Relaxed structures: P63/mmc V2AlC(0001) on P-3m1 Sb2Te(0001)

9 cells of V2AlC(0001) on 4 of Sb2Te(0001), with [2-1-10] along [11-20]; the film is strained by −0.1% and −0.1% in the plane and +0.1% along its normal. The learned potential PET-MAD placed the film on the substrate, for up to three pairs of terminations. DFT then relaxed up to 6 Å on each side of the interface, with the rest of the substrate held and the rest of the film rigid, and the same atoms of each slab alone.

The strained slab of P63/mmc V2AlC(0001) alone (18 Al, 18 C and 36 V atoms), relaxed in r2SCAN+rVV10:
72
Lattice="8.6315 0 0 -4.3157 7.4751 0 0 0 24" pbc="T T F"
V -0.024 1.791 6.509
V 2.853 1.791 6.509
V 5.73 1.791 6.509
V -1.463 4.282 6.509
V 1.414 4.282 6.509
V 4.291 4.282 6.509
V -2.901 6.774 6.509
V -0.024 6.774 6.509
V 2.853 6.774 6.509
C 1.407 0.964 7.556
C 4.284 0.964 7.556
C 7.161 0.964 7.556
C -0.032 3.456 7.556
C 2.845 3.456 7.556
C 5.722 3.456 7.556
C -1.47 5.948 7.556
C 1.407 5.948 7.556
C 4.284 5.948 7.556
V -0.034 0.135 8.706
V 2.844 0.135 8.706
V 5.721 0.135 8.706
V -1.472 2.627 8.706
V 1.405 2.627 8.706
V 4.282 2.627 8.706
V -2.911 5.118 8.706
V -0.034 5.118 8.706
V 2.844 5.118 8.706
Al -0.028 1.792 10.873
Al 2.849 1.792 10.873
Al 5.726 1.792 10.873
Al -1.467 4.283 10.873
Al 1.411 4.283 10.873
Al 4.288 4.283 10.873
Al -2.905 6.775 10.873
Al -0.028 6.775 10.873
Al 2.849 6.775 10.873
V -0.028 0.133 13.022
V 2.85 0.133 13.022
V 5.727 0.133 13.022
V -1.466 2.625 13.022
V 1.411 2.625 13.022
V 4.288 2.625 13.022
V -2.905 5.117 13.022
V -0.028 5.117 13.022
V 2.85 5.117 13.022
C 1.411 0.965 14.155
C 4.288 0.965 14.155
C 7.165 0.965 14.155
C -0.028 3.456 14.155
C 2.849 3.456 14.155
C 5.726 3.456 14.155
C -1.466 5.948 14.155
C 1.411 5.948 14.155
C 4.288 5.948 14.155
V -0.027 1.794 15.279
V 2.85 1.794 15.279
V 5.727 1.794 15.279
V -1.466 4.285 15.279
V 1.411 4.285 15.279
V 4.288 4.285 15.279
V -2.905 6.777 15.279
V -0.027 6.777 15.279
V 2.85 6.777 15.279
Al -0.027 0.135 17.484
Al 2.851 0.135 17.484
Al 5.728 0.135 17.484
Al -1.465 2.627 17.484
Al 1.412 2.627 17.484
Al 4.289 2.627 17.484
Al -2.904 5.118 17.484
Al -0.027 5.118 17.484
Al 2.851 5.118 17.484

The interface (18 Al, 18 C, 24 Sb, 12 Te and 36 V atoms), relaxed in r2SCAN+rVV10:
108
Lattice="8.6315 0 0 -4.3157 7.4751 0 0 0 43.2" pbc="T T F"
Sb 0.004 0.003 7.348
Sb 4.32 0.003 7.348
Sb -2.154 3.74 7.348
Sb 2.162 3.74 7.348
Sb 0.005 2.499 8.864
Sb 4.321 2.499 8.864
Sb -2.152 6.237 8.864
Sb 2.163 6.237 8.864
Sb 2.154 1.243 11.166
Sb 6.47 1.243 11.166
Sb -0.004 4.981 11.166
Sb 4.312 4.981 11.166
Sb 0 0 12.679
Sb 4.316 0 12.679
Sb -2.158 3.737 12.679
Sb 2.158 3.737 12.679
Te 0 2.492 15.23
Te 4.316 2.492 15.23
Te -2.158 6.229 15.23
Te 2.158 6.229 15.23
Sb 2.158 1.246 16.921
Sb 6.474 1.246 16.921
Sb 0 4.983 16.921
Sb 4.316 4.983 16.921
Te -2.081 3.737 18.878
Te 2.141 3.729 18.874
Te 0.016 7.413 18.939
Te -4.3 7.461 19.044
Sb 4.339 2.509 20.32
Sb 0.025 2.423 20.878
Sb 2.19 6.223 20.947
Sb -2.185 6.263 20.933
Te 2.485 1.339 22.686
Te 6.296 1.281 22.665
Te 4.337 4.679 22.708
Te 0.011 4.962 22.698
V 4.392 0.88 24.866
V 0.075 3.382 24.921
V 2.948 3.377 24.871
V 5.836 3.382 24.878
V -1.355 5.876 24.902
V 1.512 5.88 24.889
V 1.497 0.882 24.993
V 7.284 0.883 24.99
V 4.394 5.894 24.981
C 4.387 2.554 25.948
C 2.958 0.066 26.003
C 5.818 0.065 26.003
C -1.377 2.56 26.008
C 1.518 2.56 26.007
C -2.803 5.034 25.994
C 0.07 5.049 26.004
C 2.945 5.035 25.989
C 0.071 0.061 26.073
V 2.959 1.735 27.133
V 5.804 1.734 27.134
V -1.379 4.216 27.132
V 1.513 4.218 27.125
V 4.38 4.201 27.129
V 0.07 6.715 27.127
V 0.066 1.74 27.159
V -2.795 6.697 27.154
V 2.932 6.698 27.151
Al 1.511 0.891 29.295
Al 4.388 0.891 29.295
Al 7.265 0.891 29.295
Al 0.073 3.382 29.295
Al 2.95 3.382 29.295
Al 5.827 3.382 29.295
Al -1.366 5.874 29.295
Al 1.511 5.874 29.295
Al 4.388 5.874 29.295
V 0.073 1.724 31.445
V 2.95 1.724 31.445
V 5.827 1.724 31.445
V -1.366 4.215 31.445
V 1.512 4.215 31.445
V 4.389 4.215 31.445
V -2.804 6.707 31.445
V 0.073 6.707 31.445
V 2.95 6.707 31.445
C 0.073 0.064 32.578
C 2.95 0.064 32.578
C 5.827 0.064 32.578
C -1.366 2.555 32.578
C 1.511 2.555 32.578
C 4.388 2.555 32.578
C -2.804 5.047 32.578
C 0.073 5.047 32.578
C 2.95 5.047 32.578
V 1.512 0.892 33.702
V 4.389 0.892 33.702
V 7.266 0.892 33.702
V 0.073 3.384 33.702
V 2.95 3.384 33.702
V 5.828 3.384 33.702
V -1.365 5.876 33.702
V 1.512 5.876 33.702
V 4.389 5.876 33.702
Al 0.074 1.725 35.907
Al 2.951 1.725 35.907
Al 5.828 1.725 35.907
Al -1.365 4.217 35.907
Al 1.513 4.217 35.907
Al 4.39 4.217 35.907
Al -2.803 6.709 35.907
Al 0.074 6.709 35.907
Al 2.951 6.709 35.907

The interface (18 Al, 18 C, 24 Sb, 12 Te and 36 V atoms), relaxed in r2SCAN+rVV10:
108
Lattice="8.6315 0 0 -4.3157 7.4751 0 0 0 43.2" pbc="T T F"
Te 0 2.493 7.428
Te 4.316 2.493 7.428
Te -2.158 6.23 7.428
Te 2.158 6.23 7.428
Sb 2.163 1.25 9.106
Sb 6.478 1.25 9.106
Sb 0.005 4.988 9.106
Sb 4.32 4.988 9.106
Te 0.001 0.002 11.069
Te 4.316 0.002 11.069
Te -2.157 3.739 11.069
Te 2.158 3.739 11.069
Sb 0 2.492 12.989
Sb 4.316 2.492 12.989
Sb -2.158 6.229 12.989
Sb 2.158 6.229 12.989
Te 2.158 1.246 14.679
Te 6.474 1.246 14.679
Te 0 4.983 14.679
Te 4.316 4.983 14.679
Sb 0 0 17.23
Sb 4.316 0 17.23
Sb -2.158 3.737 17.23
Sb 2.158 3.737 17.23
Sb 2.177 6.222 18.7
Sb 0.005 2.503 18.778
Sb -2.118 6.192 18.799
Sb 4.32 2.482 18.869
Sb 6.468 1.275 20.805
Sb 0.029 5.045 20.835
Sb 4.321 5.045 20.837
Sb 2.078 1.228 21.07
Sb -2.114 3.769 22.252
Sb 4.338 0.081 22.527
Sb 2.243 3.716 22.56
Sb 4.131 7.425 22.747
Al -0.465 1.484 25.017
Al 2.428 1.484 25.017
Al 5.283 1.459 24.986
Al -1.929 3.953 24.985
Al 0.964 3.982 25.004
Al 3.829 3.962 24.983
Al -0.469 6.449 25.014
Al -3.33 6.462 25.021
Al 2.436 6.474 24.965
V 0.972 2.321 27.104
V 3.846 2.314 27.116
V 6.714 2.315 27.097
V -0.487 4.8 27.092
V 2.402 4.802 27.093
V 5.28 4.797 27.092
V -1.905 7.303 27.111
V 0.963 7.298 27.093
V 3.844 7.298 27.114
C 3.85 0.65 28.229
C 0.971 0.652 28.226
C 6.724 0.65 28.221
C -0.47 3.14 28.221
C 2.41 3.145 28.227
C 5.287 3.142 28.228
C -1.911 5.632 28.221
C 0.968 5.631 28.213
C 3.847 5.631 28.22
V -0.464 1.479 29.346
V 2.412 1.48 29.349
V 5.291 1.478 29.346
V -1.904 3.97 29.343
V 0.973 3.972 29.343
V 3.851 3.974 29.347
V -3.342 6.459 29.347
V -0.465 6.459 29.342
V 2.41 6.46 29.344
Al 0.972 2.31 31.494
Al 3.849 2.31 31.494
Al 6.726 2.31 31.494
Al -0.467 4.802 31.494
Al 2.41 4.802 31.494
Al 5.287 4.802 31.494
Al -1.906 7.294 31.494
Al 0.972 7.294 31.494
Al 3.849 7.294 31.494
V -0.465 1.479 33.647
V 2.412 1.479 33.647
V 5.29 1.479 33.647
V -1.903 3.971 33.647
V 0.974 3.971 33.647
V 3.851 3.971 33.647
V -3.342 6.462 33.647
V -0.465 6.462 33.647
V 2.412 6.462 33.647
C 0.972 0.648 34.783
C 3.849 0.648 34.783
C 6.726 0.648 34.783
C -0.467 3.14 34.783
C 2.41 3.14 34.783
C 5.288 3.14 34.783
C -1.905 5.632 34.783
C 0.972 5.632 34.783
C 3.849 5.632 34.783
V 0.97 2.309 35.849
V 3.848 2.309 35.849
V 6.725 2.309 35.849
V -0.468 4.8 35.849
V 2.409 4.8 35.849
V 5.286 4.8 35.849
V -1.907 7.292 35.849
V 0.97 7.292 35.849
V 3.848 7.292 35.849

The strained slab of P63/mmc V2AlC(0001) alone (18 Al, 18 C and 36 V atoms), relaxed in r2SCAN+rVV10:
72
Lattice="8.6315 0 0 -4.3157 7.4751 0 0 0 24" pbc="T T F"
Al -0.471 1.5 6.585
Al 2.406 1.5 6.585
Al 5.283 1.5 6.585
Al -1.91 3.991 6.585
Al 0.967 3.991 6.585
Al 3.844 3.991 6.585
Al -3.348 6.483 6.586
Al -0.471 6.483 6.585
Al 2.406 6.483 6.585
V 0.955 2.337 8.735
V 3.832 2.337 8.735
V 6.71 2.337 8.735
V -0.483 4.829 8.735
V 2.394 4.829 8.735
V 5.271 4.829 8.735
V -1.922 7.32 8.735
V 0.955 7.32 8.735
V 3.832 7.32 8.735
C 0.96 0.673 9.856
C 3.837 0.673 9.856
C 6.714 0.673 9.856
C -0.479 3.165 9.856
C 2.399 3.165 9.856
C 5.276 3.165 9.856
C -1.917 5.656 9.856
C 0.96 5.656 9.856
C 3.837 5.656 9.856
V -0.475 1.501 10.979
V 2.402 1.501 10.979
V 5.279 1.501 10.979
V -1.913 3.993 10.979
V 0.964 3.993 10.979
V 3.841 3.993 10.979
V -3.352 6.485 10.979
V -0.475 6.485 10.979
V 2.402 6.485 10.979
Al 0.962 2.333 13.128
Al 3.839 2.333 13.128
Al 6.716 2.333 13.128
Al -0.477 4.824 13.128
Al 2.4 4.824 13.128
Al 5.277 4.824 13.128
Al -1.915 7.316 13.128
Al 0.962 7.316 13.128
Al 3.839 7.316 13.128
V -0.474 1.501 15.28
V 2.403 1.501 15.28
V 5.28 1.501 15.28
V -1.913 3.993 15.28
V 0.964 3.993 15.28
V 3.841 3.993 15.28
V -3.352 6.485 15.28
V -0.474 6.485 15.28
V 2.403 6.485 15.28
C 0.962 0.671 16.416
C 3.839 0.671 16.416
C 6.717 0.671 16.416
C -0.476 3.163 16.416
C 2.401 3.163 16.416
C 5.278 3.163 16.416
C -1.915 5.654 16.416
C 0.962 5.654 16.416
C 3.839 5.654 16.416
V 0.961 2.331 17.482
V 3.838 2.331 17.482
V 6.715 2.331 17.482
V -0.478 4.823 17.482
V 2.399 4.823 17.482
V 5.276 4.823 17.482
V -1.916 7.315 17.482
V 0.961 7.315 17.482
V 3.838 7.315 17.482
